Relaxed structures from a DFT study of the intrinsic stacking fault on (111) in a random zinc-blende Cd0.5Zn0.5Te alloy

They can include metastable forms and reference structures, such as a clean host or a free molecule. Learned potentials proposed many of the starting structures, and made any amorphous part.

The alloy (36 Cd, 72 Te and 36 Zn atoms), relaxed in r2SCAN:
144
Lattice="13.4351 -7.7568 0 0 15.5135 0 2.2392 1.2928 21.9605" pbc="T T T"
Zn 2.146 1.219 0.429
Cd 6.671 1.247 0.409
Cd 4.506 5.194 0.415
Cd 9.029 5.183 0.386
Zn 13.393 5.191 0.431
Zn 4.385 12.945 0.447
Cd 8.952 -2.58 0.522
Cd 13.418 -2.581 0.506
Zn 11.278 1.322 0.47
Cd 6.694 9.036 0.452
Zn 11.214 8.98 0.5
Zn 2.264 9.126 0.48
Te 11.186 1.131 3.134
Te 2.095 1.364 3.095
Te 13.232 5.237 3.086
Te 2.408 9.116 3.13
Te 4.471 12.819 3.106
Te 6.691 1.253 3.218
Te 4.672 5.27 3.224
Te 8.918 5.313 3.221
Te 11.141 9.031 3.189
Te 9.036 -2.7 3.331
Te 13.346 -2.652 3.329
Te 6.758 9.055 3.295
Cd 13.449 2.576 4.025
Cd 2.179 14.2 4.029
Zn 13.336 -5.219 4.056
Zn 11.171 -1.362 4.141
Cd 8.98 2.63 4.132
Cd 2.28 6.463 4.097
Zn 11.111 6.513 4.066
Zn 8.964 10.288 4.14
Zn 4.57 10.35 4.099
Cd 6.705 -1.377 4.226
Cd 4.418 2.62 4.153
Zn 6.774 6.555 4.213
Te 13.43 -5.261 6.723
Te 11.063 6.375 6.733
Te 11.058 -1.375 6.806
Te 13.456 2.536 6.847
Te 4.632 10.427 6.794
Te 8.826 10.384 6.814
Te 2.398 6.384 6.91
Te 6.734 6.549 6.896
Te 2.386 14.131 6.852
Te 4.596 2.684 6.981
Te 8.83 2.709 6.963
Te 6.692 -1.262 7.054
Zn 8.891 -2.628 7.733
Cd 11.111 9.007 7.749
Cd 13.435 -2.623 7.754
Cd 2.298 1.266 7.816
Zn 6.726 1.323 7.794
Cd 11.118 1.277 7.789
Zn 4.599 5.223 7.809
Cd 13.423 5.2 7.772
Zn 8.891 5.253 7.795
Cd 2.369 9.058 7.79
Zn 6.713 9.082 7.799
Zn 4.517 12.887 7.829
Te 8.971 -2.77 10.396
Te 6.77 1.277 10.433
Te 4.568 5.324 10.476
Te 8.953 5.384 10.484
Te 6.683 9.087 10.516
Te 4.299 12.797 10.506
Te 13.637 -2.568 10.585
Te 2.272 1.149 10.637
Te 11.216 1.269 10.599
Te 13.377 5.326 10.597
Te 2.347 9.004 10.612
Te 11.081 8.999 10.576
Cd 6.67 -1.401 11.337
Cd 4.532 2.657 11.423
Zn 2.372 6.486 11.433
Zn 6.735 6.561 11.425
Zn 8.907 10.281 11.379
Cd 13.412 -5.227 11.513
Cd 11.212 -1.412 11.475
Cd 8.965 2.725 11.453
Cd 13.493 2.651 11.495
Zn 11.167 6.513 11.488
Zn 4.481 10.307 11.459
Zn 2.201 14.159 11.494
Te 9.024 10.368 14.039
Te 2.375 6.494 14.093
Te 6.655 6.456 14.112
Te 4.334 10.296 14.127
Te 6.703 -1.284 14.151
Te 4.663 2.672 14.234
Te 11.284 6.449 14.158
Te 2.142 14.165 14.167
Te 13.359 -5.293 14.327
Te 11.195 -1.455 14.29
Te 13.401 2.701 14.311
Te 9.021 2.789 14.279
Zn 4.511 7.776 15.015
Cd 6.681 11.571 15.049
Zn 11.172 -3.987 15.091
Cd 4.419 0.016 15.143
Cd 13.489 -0.013 15.081
Cd 8.962 0.085 15.128
Cd 2.262 3.856 15.106
Zn 6.793 3.968 15.133
Zn 11.235 3.992 15.137
Zn 13.431 7.683 15.15
Cd 8.963 7.758 15.115
Zn 2.201 11.654 15.077
Te 11.12 -4.065 17.741
Te 4.595 7.792 17.695
Te 2.13 11.738 17.737
Te 6.873 3.849 17.802
Te 11.223 4.073 17.796
Te 13.454 -0.043 17.892
Te 8.813 0.083 17.945
Te 2.265 3.727 17.916
Te 13.444 7.741 17.851
Te 6.648 11.502 17.86
Te 4.441 0.135 17.966
Te 8.965 7.764 17.955
Cd 11.184 1.403 18.736
Cd 4.554 5.16 18.739
Zn 8.989 5.205 18.685
Zn 13.434 5.222 18.738
Zn 6.728 9.01 18.726
Zn 11.228 8.982 18.723
Cd 13.373 -2.716 18.763
Cd 8.917 -2.619 18.757
Zn 2.179 1.246 18.829
Zn 6.649 1.361 18.805
Cd 2.316 9.107 18.765
Cd 4.43 12.959 18.831
Te 8.992 5.161 21.325
Te 13.568 5.102 21.423
Te 6.581 9.124 21.382
Te 11.297 9.13 21.387
Te 6.553 1.236 21.482
Te 15.62 9.008 21.513
Te 13.417 -2.749 21.574
Te 8.815 -2.489 21.565
Te 11.351 1.368 21.551
Te 4.475 5.032 21.556
Te 2.305 9.167 21.604
Te 4.424 12.961 21.656

The alloy (36 Cd, 72 Te and 36 Zn atoms), relaxed in r2SCAN:
144
Lattice="13.4351 -7.7568 0 0 15.5135 0 -2.2392 1.2928 21.9603" pbc="T T T"
Zn 2.137 1.202 0.436
Cd 6.662 1.259 0.415
Cd 4.481 5.195 0.391
Cd 9.042 5.192 0.411
Zn 2.251 9.112 0.448
Zn -0.028 12.935 0.416
Cd 8.964 -2.572 0.542
Zn 11.297 1.324 0.456
Cd 0 5.167 0.474
Cd 6.69 9.047 0.482
Zn 11.231 8.98 0.506
Zn 4.367 12.945 0.464
Te 11.243 1.136 3.119
Te 2.084 1.339 3.105
Te 2.382 9.095 3.096
Te 4.427 12.823 3.125
Te -0.166 12.975 3.07
Te 6.682 1.273 3.224
Te 4.624 5.277 3.198
Te 8.958 5.33 3.248
Te 11.194 9.035 3.197
Te -0.034 5.098 3.294
Te 6.745 9.075 3.327
Te 9.085 -2.691 3.352
Cd 6.711 -1.389 4.149
Zn 11.254 -1.356 4.113
Zn -0.06 2.567 4.11
Cd 4.388 2.632 4.132
Cd 9.017 2.616 4.072
Zn 6.746 6.534 4.142
Zn 11.19 6.515 4.068
Cd 0.044 10.341 4.085
Zn 4.5 10.339 4.09
Zn 9.007 10.275 4.115
Cd 2.157 14.203 4.139
Cd 2.274 6.488 4.18
Te 11.352 6.375 6.734
Te 11.354 -1.356 6.773
Te 0.123 2.671 6.8
Te 6.582 6.375 6.791
Te 8.975 10.253 6.773
Te 4.327 10.397 6.778
Te 8.976 2.534 6.891
Te 0.158 10.423 6.923
Te 6.567 -1.406 6.963
Te 2.212 -1.257 6.988
Te 4.328 2.71 6.961
Te 2.25 6.557 7.013
Zn 2.216 1.322 7.748
Cd 6.614 9.033 7.74
Cd 11.307 -6.509 7.768
Cd 9.012 -2.614 7.766
Cd 6.617 1.289 7.799
Cd 11.313 1.268 7.814
Zn 0.081 5.192 7.751
Zn 4.409 5.239 7.837
Cd 8.979 5.216 7.762
Zn 0.033 12.925 7.813
Zn 4.367 12.867 7.768
Zn 2.255 9.096 7.865
Te 2.264 1.28 10.392
Te 0.061 5.307 10.434
Te 4.453 12.736 10.424
Te 4.473 5.371 10.515
Te -0.197 12.813 10.493
Te 9.162 -2.563 10.594
Te 11.295 1.232 10.63
Te 6.724 1.278 10.611
Te 8.904 5.336 10.589
Te 11.234 8.903 10.593
Te 6.59 9.007 10.574
Te 2.207 9.086 10.563
Cd 2.163 14.132 11.343
Cd 0.04 2.657 11.419
Zn 2.235 6.539 11.413
Zn 4.427 10.28 11.418
Cd 6.717 -1.415 11.454
Zn 11.329 -1.283 11.453
Cd 4.458 2.705 11.46
Cd 9.007 2.66 11.491
Zn 11.153 6.416 11.495
Zn 6.691 6.519 11.486
Zn -0.008 10.318 11.453
Cd 8.939 10.279 11.489
Te 11.332 -1.264 14.106
Te 2.166 6.447 14.105
Te -0.15 10.304 14.124
Te 4.546 10.365 14.067
Te 2.219 -1.275 14.155
Te 0.18 2.673 14.227
Te 6.804 6.447 14.157
Te 11.093 6.417 14.165
Te 6.712 -1.461 14.277
Te 8.917 2.703 14.308
Te 4.534 2.779 14.285
Te 8.877 10.218 14.31
Zn 0.034 7.781 15.012
Cd 2.198 11.578 15.048
Cd 11.211 -3.907 15.101
Cd 8.999 -0.013 15.07
Cd 4.487 0.077 15.141
Zn 11.152 3.904 15.07
Zn 2.311 3.964 15.137
Zn 6.749 3.988 15.135
Cd 4.477 7.744 15.115
Zn 6.699 11.528 15.1
Cd -0.066 15.534 15.144
Zn 8.945 7.688 15.151
Te 11.088 3.987 17.728
Te 0.128 7.793 17.689
Te 2.404 3.847 17.805
Te 6.745 4.071 17.797
Te 6.645 11.451 17.751
Te 11.22 -4.032 17.908
Te 8.97 -0.043 17.883
Te 8.964 7.744 17.852
Te 2.182 11.506 17.859
Te -0.033 0.139 17.965
Te 4.34 0.081 17.958
Te 4.493 7.763 17.957
Cd 11.273 1.35 18.732
Cd 0.077 5.154 18.719
Zn 4.517 5.207 18.698
Zn 8.956 5.224 18.733
Zn 2.258 9.014 18.722
Zn 6.751 8.986 18.738
Cd 8.899 -2.713 18.765
Zn 2.175 1.36 18.811
Cd 6.71 1.405 18.752
Zn 11.137 9.001 18.825
Cd 4.444 12.896 18.785
Cd -0.042 12.959 18.814
Te 4.519 5.176 21.34
Te 9.091 5.104 21.418
Te 2.11 9.13 21.376
Te 6.818 9.139 21.407
Te 2.072 1.233 21.49
Te -0.004 5.006 21.533
Te 11.141 8.997 21.506
Te 8.939 -2.749 21.576
Te 4.337 -2.477 21.595
Te 6.871 1.377 21.568
Te -2.175 9.155 21.568
Te -0.051 12.95 21.636

The alloy (36 Cd, 72 Te and 36 Zn atoms), relaxed in r2SCAN:
144
Lattice="13.4351 -7.7568 0 0 15.5135 0 0 -2.5856 21.9647" pbc="T T T"
Zn 2.15 1.207 0.406
Cd 6.66 1.255 0.359
Zn 11.287 1.324 0.448
Cd 4.489 5.182 0.401
Cd 9.034 5.185 0.412
Zn 13.403 5.182 0.434
Zn 11.221 -6.534 0.499
Zn 4.375 -2.58 0.478
Cd 13.433 -2.589 0.501
Cd 6.686 9.039 0.469
Zn 2.265 9.113 0.456
Cd 8.955 -2.583 0.551
Te 4.447 -2.704 3.145
Te 11.21 1.139 3.107
Te 2.11 1.358 3.069
Te 13.263 5.231 3.092
Te 2.409 9.099 3.106
Te 11.168 -6.479 3.188
Te 6.665 1.276 3.164
Te 4.637 5.255 3.209
Te 13.382 -2.659 3.324
Te 8.931 5.318 3.25
Te 6.737 9.063 3.313
Te 9.053 -2.701 3.363
Cd 0.037 10.322 4.026
Zn 8.977 -5.251 4.134
Zn 13.378 -5.224 4.056
Cd 2.179 -1.283 4.094
Zn 11.214 -1.349 4.108
Cd 8.973 2.602 4.072
Zn 11.152 6.517 4.065
Zn 4.526 10.332 4.148
Cd 6.705 -1.345 4.168
Cd 4.408 2.616 4.172
Cd 2.285 6.479 4.155
Zn 6.735 6.541 4.17
Te 0.154 2.486 6.726
Te 11.208 6.393 6.724
Te 8.844 -5.288 6.799
Te 11.215 -1.317 6.762
Te 6.576 6.515 6.833
Te 2.372 -1.189 6.93
Te 8.817 2.492 6.894
Te 0.162 10.257 6.854
Te 4.468 10.385 6.857
Te 6.582 -1.173 6.986
Te 4.476 2.672 7.011
Te 2.392 6.548 6.981
Zn 4.482 -2.587 7.748
Cd 8.898 -2.612 7.73
Zn 6.633 9.027 7.701
Cd 11.243 -6.488 7.751
Zn 2.313 1.341 7.797
Cd 11.216 1.31 7.807
Cd 0.074 5.126 7.751
Cd 8.881 5.17 7.763
Zn 2.316 9.062 7.828
Cd 0.081 12.914 7.795
Zn 6.629 1.355 7.871
Zn 4.491 5.206 7.883
Te 4.512 -2.618 10.393
Te 6.713 8.881 10.371
Te 2.295 1.444 10.467
Te 6.7 1.49 10.543
Te 2.071 8.945 10.506
Te 11.397 -6.436 10.576
Te 8.982 -2.605 10.553
Te 11.148 1.44 10.624
Te 0.094 5.114 10.585
Te 8.839 5.132 10.593
Te 4.453 5.208 10.578
Te 0.026 12.79 10.62
Cd 8.96 -5.279 11.445
Cd 2.288 -1.226 11.408
Cd 6.716 -1.193 11.443
Zn 4.471 2.668 11.442
Zn 2.226 6.438 11.437
Zn 6.674 6.427 11.397
Cd 4.434 10.245 11.362
Cd 11.25 -1.243 11.502
Zn 13.404 2.537 11.499
Zn 0.119 2.613 11.45
Zn 8.929 2.639 11.494
Cd 11.175 6.418 11.513
Te 0.131 2.616 14.103
Te 4.404 2.572 14.125
Te 2.08 6.421 14.113
Te 6.784 6.503 14.053
Te 2.425 -1.208 14.221
Te 13.334 2.536 14.171
Te 9.043 2.571 14.165
Te 4.465 10.353 14.168
Te 8.954 -5.335 14.267
Te 11.156 -1.182 14.314
Te 6.78 -1.104 14.272
Te 11.118 6.346 14.328
Zn 2.265 3.905 15.016
Cd 11.238 -3.895 15.082
Cd 6.732 -3.8 15.139
Cd 0.025 -0.027 15.104
Zn 13.39 0.023 15.076
Zn 4.556 0.08 15.134
Zn 8.989 0.11 15.135
Cd 6.718 3.883 15.106
Cd 4.427 7.69 15.05
Zn 8.935 7.657 15.103
Cd 2.175 11.656 15.142
Zn 11.188 3.81 15.155
Te 13.324 0.109 17.737
Te 2.359 3.92 17.692
Te 4.641 -0.033 17.802
Te 8.984 0.194 17.796
Te 8.883 7.579 17.754
Te 11.213 -3.921 17.892
Te 0.024 -0.151 17.913
Te 6.728 3.893 17.949
Te 11.201 3.869 17.856
Te 4.411 7.627 17.863
Te 6.58 -3.797 17.953
Te 2.2 11.773 17.963
Cd 8.949 -2.474 18.747
Cd 2.317 1.282 18.717
Zn 6.754 1.335 18.682
Zn 11.193 1.349 18.739
Zn 4.493 5.135 18.724
Zn 8.987 5.11 18.736
Cd 11.138 -6.59 18.775
Zn 4.411 -2.524 18.801
Zn 13.374 5.125 18.83
Cd 0.076 5.231 18.754
Cd 6.676 9.018 18.779
Cd 2.192 9.084 18.829
Te 6.758 1.3 21.322
Te 11.329 1.228 21.426
Te 4.348 5.238 21.378
Te 9.054 5.253 21.404
Te 4.31 -2.663 21.477
Te 2.233 1.138 21.532
Te 13.38 5.12 21.513
Te 11.179 -6.625 21.586
Te 9.112 -2.517 21.56
Te 0.068 5.277 21.591
Te 6.574 9.15 21.59
Te 2.187 9.073 21.653

The alloy (36 Cd, 72 Te and 36 Zn atoms), relaxed in r2SCAN:
144
Lattice="13.4351 -7.7568 0 0 15.5135 0 -2.2392 1.2928 21.9643" pbc="T T T"
Zn 2.144 1.201 0.439
Cd 6.667 1.254 0.408
Zn 11.287 1.347 0.441
Cd 4.491 5.178 0.407
Cd 9.032 5.193 0.393
Zn -0.028 12.948 0.417
Cd 8.958 -2.57 0.529
Cd -0.005 5.175 0.48
Cd 6.693 9.042 0.481
Zn 11.223 9.004 0.5
Zn 2.26 9.114 0.458
Zn 4.376 12.929 0.472
Te 11.208 1.182 3.101
Te 2.086 1.338 3.11
Te 2.391 9.1 3.108
Te 4.445 12.792 3.136
Te -0.178 13.006 3.068
Te 11.167 -6.436 3.191
Te 6.686 1.266 3.216
Te 4.637 5.242 3.215
Te 8.931 5.331 3.228
Te 9.062 -2.674 3.338
Te -0.067 5.119 3.301
Te 6.751 9.062 3.326
Zn 11.146 6.549 4.01
Cd 0.034 10.355 4.033
Zn 11.213 -1.308 4.074
Zn -0.064 2.575 4.087
Cd 8.985 2.636 4.111
Cd 2.276 6.473 4.128
Zn 4.527 10.311 4.127
Zn 8.977 10.305 4.139
Cd 2.18 14.193 4.115
Cd 6.701 -1.378 4.169
Cd 4.398 2.596 4.166
Zn 6.741 6.535 4.165
Te 11.219 -1.186 6.714
Te 11.203 6.521 6.654
Te 0.142 2.662 6.758
Te 6.586 6.409 6.82
Te 4.465 10.262 6.824
Te 8.845 10.403 6.797
Te 8.828 2.676 6.933
Te 2.384 6.42 6.945
Te 0.146 10.428 6.855
Te 6.58 -1.387 6.985
Te 4.465 2.535 6.996
Te 2.363 14.117 6.952
Cd 11.214 -3.828 7.709
Cd 8.904 7.734 7.741
Zn 6.616 11.563 7.71
Cd 0.04 0.012 7.752
Zn 4.465 -0.017 7.819
Cd 8.906 -0.012 7.816
Zn 2.304 3.896 7.755
Zn 6.628 3.919 7.759
Cd 11.222 3.936 7.779
Cd 0.077 7.78 7.828
Zn 4.507 7.75 7.818
Zn 2.339 11.574 7.798
Te 6.744 4.032 10.421
Te 2.223 4.052 10.415
Te 6.585 11.491 10.376
Te 11.151 -3.729 10.55
Te 4.462 0.03 10.466
Te 4.501 7.719 10.524
Te 2.25 11.432 10.48
Te 9.088 -0.043 10.635
Te 11.37 3.943 10.607
Te 8.968 7.602 10.572
Te -0.163 15.481 10.573
Te 0.036 7.772 10.657
Cd 6.717 -1.394 11.423
Cd 0.008 2.65 11.442
Cd 4.479 2.692 11.435
Zn 2.265 6.512 11.439
Zn 6.716 6.486 11.437
Zn 4.467 10.245 11.366
Cd 8.912 10.288 11.446
Cd 2.187 14.125 11.373
Zn 11.288 -1.254 11.496
Cd 8.995 2.665 11.45
Zn 11.157 6.426 11.521
Zn 0.03 10.305 11.478
Te 4.565 10.348 14.03
Te 11.325 -1.258 14.149
Te 2.186 6.43 14.135
Te 6.81 6.442 14.126
Te -0.153 10.286 14.147
Te 11.083 6.427 14.189
Te 2.222 14.208 14.192
Te 6.72 -1.46 14.254
Te 0.188 2.657 14.25
Te 8.908 2.711 14.278
Te 4.55 2.763 14.264
Te 8.877 10.226 14.276
Zn 0.046 7.765 15.04
Cd 11.213 -3.916 15.101
Cd 8.988 0.005 15.08
Cd 4.493 0.063 15.138
Zn 2.328 3.943 15.144
Zn 11.143 3.903 15.07
Zn 6.75 3.993 15.127
Cd 4.498 7.741 15.118
Zn 8.932 7.7 15.146
Cd 2.217 11.539 15.053
Zn 6.7 11.529 15.081
Cd -0.06 15.519 15.167
Te 11.082 3.984 17.727
Te 0.128 7.785 17.714
Te 6.643 11.454 17.733
Te 2.406 3.835 17.811
Te 6.744 4.077 17.786
Te 8.958 7.755 17.846
Te 11.215 -4.033 17.91
Te 8.965 -0.031 17.888
Te 2.181 11.492 17.866
Te -0.038 0.134 17.986
Te 4.34 0.079 17.956
Te 4.495 7.764 17.959
Cd 6.702 1.415 18.748
Cd 11.272 1.351 18.748
Cd 0.078 5.142 18.73
Zn 4.516 5.206 18.691
Zn 8.954 5.234 18.723
Zn 2.26 9.005 18.741
Zn 6.75 8.994 18.736
Cd 8.893 -2.706 18.75
Zn 2.175 1.35 18.824
Zn 11.132 9.005 18.833
Cd -0.044 12.949 18.82
Cd 4.443 12.893 18.776
Te 4.518 5.168 21.331
Te 9.091 5.121 21.408
Te 2.113 9.116 21.395
Te 6.82 9.145 21.403
Te 2.076 1.221 21.503
Te -0.005 5.007 21.546
Te 11.137 9.01 21.514
Te 8.938 -2.734 21.561
Te 4.339 -2.486 21.587
Te 6.873 1.379 21.56
Te -2.176 9.166 21.585
Te -0.052 12.949 21.645

The alloy (36 Cd, 72 Te and 36 Zn atoms), relaxed in r2SCAN:
144
Lattice="13.4351 -7.7568 0 0 15.5135 0 0 -2.5856 21.9646" pbc="T T T"
Zn 2.146 1.206 0.43
Cd 6.661 1.255 0.396
Zn 11.284 1.344 0.446
Cd 4.489 5.183 0.395
Cd 9.035 5.201 0.386
Zn 13.402 5.198 0.414
Zn 11.222 -6.513 0.509
Cd 8.959 -2.566 0.524
Cd 13.427 -2.575 0.473
Cd 6.69 9.038 0.503
Zn 2.264 9.113 0.475
Zn 4.374 12.926 0.473
Te 4.441 -2.736 3.137
Te 11.201 1.173 3.106
Te 2.094 1.344 3.098
Te 13.261 5.254 3.066
Te 2.399 9.086 3.128
Te 11.172 -6.441 3.202
Te 6.676 1.262 3.202
Te 4.638 5.243 3.203
Te 8.944 5.345 3.223
Te 9.061 -2.673 3.334
Te 13.36 -2.635 3.294
Te 6.75 9.049 3.351
Zn 11.159 6.547 4.044
Cd 0.033 10.354 4.005
Zn 8.978 -5.205 4.135
Zn 13.381 -5.178 4.069
Cd 2.186 -1.312 4.102
Zn 11.208 -1.315 4.098
Cd 8.971 2.646 4.069
Cd 2.272 6.45 4.139
Cd 6.694 -1.381 4.153
Cd 4.401 2.607 4.163
Zn 6.742 6.51 4.179
Zn 4.529 10.306 4.161
Te 11.208 -1.201 6.743
Te 0.161 2.668 6.736
Te 11.221 6.516 6.693
Te 8.848 -5.093 6.79
Te 6.578 6.36 6.834
Te 0.141 10.437 6.824
Te 2.371 -1.371 6.935
Te 8.802 2.701 6.888
Te 4.468 10.266 6.866
Te 6.565 -1.371 6.966
Te 4.466 2.553 6.994
Te 2.369 6.376 6.957
Zn 6.633 -3.919 7.726
Cd 11.237 -3.859 7.718
Cd 8.884 7.742 7.684
Cd 0.064 0.041 7.764
Zn 4.466 0.015 7.809
Cd 8.882 0.028 7.758
Zn 2.303 3.86 7.826
Cd 11.204 3.899 7.769
Zn 4.495 7.716 7.786
Cd 0.083 7.795 7.796
Zn 2.317 11.607 7.77
Zn 6.626 3.879 7.854
Te 6.712 -3.875 10.391
Te 2.107 11.586 10.439
Te 4.477 0.171 10.456
Te 2.267 3.886 10.516
Te 4.485 7.569 10.473
Te 8.827 7.626 10.501
Te 13.385 -7.615 10.586
Te 11.327 -3.918 10.558
Te 9.003 0.141 10.571
Te 11.209 3.733 10.595
Te 6.721 3.844 10.553
Te 0.165 7.811 10.618
Cd 8.967 -5.232 11.441
Cd 2.253 -1.269 11.406
Cd 6.713 -1.24 11.443
Zn 0.096 2.645 11.446
Zn 4.474 2.646 11.434
Zn 2.269 6.405 11.429
Zn 6.682 6.371 11.392
Cd 4.436 10.262 11.359
Cd 11.264 -1.254 11.499
Zn 8.952 2.624 11.479
Zn 13.429 2.561 11.482
Cd 11.16 6.403 11.501
Te 0.132 2.636 14.108
Te 4.409 2.555 14.127
Te 2.091 6.396 14.11
Te 6.791 6.472 14.054
Te 2.422 -1.235 14.224
Te 9.049 2.577 14.161
Te 13.334 2.553 14.162
Te 4.459 10.34 14.175
Te 8.963 -5.321 14.268
Te 11.158 -1.176 14.314
Te 6.784 -1.125 14.274
Te 11.119 6.352 14.319
Zn 2.279 3.891 15.037
Cd 4.437 7.671 15.045
Cd 11.244 -3.883 15.103
Cd 0.031 -0.018 15.083
Zn 13.402 0.028 15.053
Zn 4.555 0.059 15.128
Zn 8.986 0.113 15.125
Cd 6.719 3.863 15.129
Zn 8.932 7.661 15.084
Cd 6.725 -3.818 15.156
Zn 11.187 3.821 15.159
Cd 2.178 11.64 15.172
Te 13.329 0.112 17.717
Te 2.364 3.912 17.71
Te 8.88 7.579 17.738
Te 4.642 -0.043 17.8
Te 8.983 0.196 17.787
Te 11.214 -3.916 17.907
Te 0.027 -0.15 17.896
Te 11.202 3.874 17.856
Te 4.414 7.619 17.86
Te 6.578 -3.806 17.968
Te 6.73 3.886 17.967
Te 2.201 11.767 17.987
Cd 8.944 -2.467 18.743
Cd 2.319 1.269 18.726
Zn 6.753 1.324 18.688
Zn 11.196 1.35 18.724
Zn 4.496 5.134 18.739
Zn 8.988 5.117 18.735
Cd 11.139 -6.596 18.757
Zn 4.413 -2.525 18.819
Zn 13.373 5.133 18.829
Cd 0.081 5.241 18.751
Cd 6.677 9.006 18.787
Cd 2.194 9.071 18.831
Te 6.758 1.293 21.328
Te 11.33 1.241 21.409
Te 4.352 5.246 21.394
Te 9.056 5.274 21.405
Te 4.311 -2.659 21.498
Te 2.231 1.135 21.541
Te 13.376 5.138 21.511
Te 11.177 -6.616 21.567
Te 9.11 -2.496 21.556
Te 0.066 5.296 21.588
Te 6.577 9.144 21.597
Te 2.183 9.07 21.654

The alloy (36 Cd, 72 Te and 36 Zn atoms), relaxed in r2SCAN:
144
Lattice="13.4351 -7.7568 0 0 15.5135 0 2.2392 1.2928 21.9599" pbc="T T T"
Zn 2.144 1.211 0.427
Cd 6.662 1.244 0.416
Cd 4.494 5.175 0.419
Cd 9.031 5.191 0.391
Zn 13.399 5.191 0.419
Cd 8.952 -2.571 0.539
Cd 13.426 -2.58 0.489
Zn 11.289 1.345 0.456
Cd 6.687 9.036 0.467
Zn 11.223 9.005 0.496
Zn 2.258 9.117 0.475
Zn 4.38 12.926 0.462
Te 11.222 1.183 3.119
Te 2.096 1.356 3.093
Te 13.246 5.246 3.071
Te 2.394 9.1 3.127
Te 4.455 12.788 3.124
Te 6.682 1.247 3.227
Te 4.652 5.233 3.228
Te 8.94 5.338 3.225
Te 11.17 9.085 3.185
Te 9.059 -2.672 3.35
Te 13.37 -2.634 3.31
Te 6.747 9.058 3.311
Zn 11.146 6.566 4.02
Cd 2.182 14.202 4.047
Zn 13.378 -5.183 4.083
Zn 11.213 -1.309 4.092
Cd 8.981 2.637 4.083
Cd 13.48 2.605 4.071
Cd 2.288 6.464 4.132
Zn 4.536 10.316 4.13
Zn 8.966 10.299 4.122
Cd 6.694 -1.392 4.207
Cd 4.406 2.589 4.19
Zn 6.755 6.539 4.172
Te 11.215 -1.196 6.735
Te 11.193 6.559 6.667
Te 13.588 -5.11 6.752
Te 6.609 6.421 6.828
Te 4.479 10.278 6.83
Te 8.821 10.384 6.777
Te 8.818 2.687 6.901
Te 13.603 2.689 6.897
Te 2.403 6.4 6.95
Te 2.361 14.137 6.874
Te 6.557 -1.409 7.026
Te 4.465 2.525 7.024
Cd 11.2 -3.869 7.651
Cd 11.208 3.957 7.73
Zn 4.427 -0.036 7.837
Cd 8.885 0.005 7.777
Cd 13.531 0.015 7.807
Zn 2.297 3.881 7.789
Zn 6.629 3.928 7.754
Zn 4.518 7.762 7.792
Cd 8.905 7.751 7.823
Cd 13.497 7.755 7.759
Zn 6.633 11.54 7.78
Zn 2.378 11.639 7.78
Te 6.703 4.072 10.415
Te 11.057 -4.002 10.478
Te 4.321 -0.04 10.493
Te 2.175 4.007 10.455
Te 4.524 7.772 10.489
Te 6.714 11.416 10.466
Te 2.424 11.682 10.461
Te 8.952 0.03 10.59
Te 13.555 -0.04 10.626
Te 11.237 4.04 10.551
Te 13.433 7.61 10.584
Te 8.973 7.71 10.666
Cd 6.645 -1.406 11.369
Cd 4.472 2.647 11.389
Zn 2.35 6.5 11.389
Zn 4.486 10.282 11.411
Zn 8.925 10.256 11.411
Zn 2.21 14.163 11.447
Cd 13.402 -5.222 11.468
Cd 11.217 -1.384 11.507
Cd 8.938 2.709 11.475
Cd 13.527 2.666 11.452
Zn 6.7 6.519 11.453
Zn 11.211 6.493 11.523
Te 6.64 6.433 14.14
Te 2.379 6.491 14.066
Te 4.31 10.274 14.09
Te 9.029 10.363 14.069
Te 2.131 14.168 14.133
Te 6.685 -1.311 14.19
Te 4.66 2.647 14.207
Te 11.294 6.452 14.191
Te 13.366 -5.286 14.292
Te 11.211 -1.45 14.321
Te 13.399 2.708 14.279
Te 9.02 2.774 14.3
Zn 4.5 7.766 15.021
Zn 11.186 -3.987 15.1
Cd 4.4 0.003 15.149
Cd 13.511 0.002 15.076
Cd 8.953 0.064 15.14
Cd 2.27 3.854 15.084
Zn 6.782 3.941 15.144
Zn 11.238 3.986 15.143
Cd 8.954 7.746 15.127
Zn 13.44 7.698 15.15
Cd 6.656 11.534 15.051
Zn 2.196 11.659 15.054
Te 11.128 -4.066 17.746
Te 4.595 7.793 17.696
Te 2.133 11.746 17.715
Te 6.873 3.837 17.81
Te 11.227 4.067 17.8
Te 13.449 7.752 17.848
Te 13.461 -0.029 17.887
Te 2.265 3.73 17.895
Te 6.649 11.49 17.865
Te 4.439 0.136 17.97
Te 8.816 0.078 17.959
Te 8.968 7.758 17.968
Cd 13.38 -2.704 18.75
Cd 4.552 5.157 18.726
Zn 8.992 5.197 18.691
Zn 13.439 5.229 18.722
Zn 6.73 9.002 18.738
Zn 11.231 8.984 18.733
Cd 8.918 -2.626 18.763
Zn 2.181 1.254 18.828
Zn 6.65 1.351 18.816
Cd 11.188 1.4 18.751
Cd 2.32 9.121 18.756
Cd 4.433 12.956 18.823
Te 8.993 5.159 21.334
Te 13.569 5.116 21.406
Te 6.58 9.111 21.394
Te 11.299 9.141 21.399
Te 6.549 1.22 21.493
Te 4.47 5.018 21.541
Te 15.617 9.012 21.509
Te 13.414 -2.731 21.561
Te 8.819 -2.49 21.575
Te 11.353 1.377 21.566
Te 2.303 9.169 21.591
Te 4.423 12.95 21.648
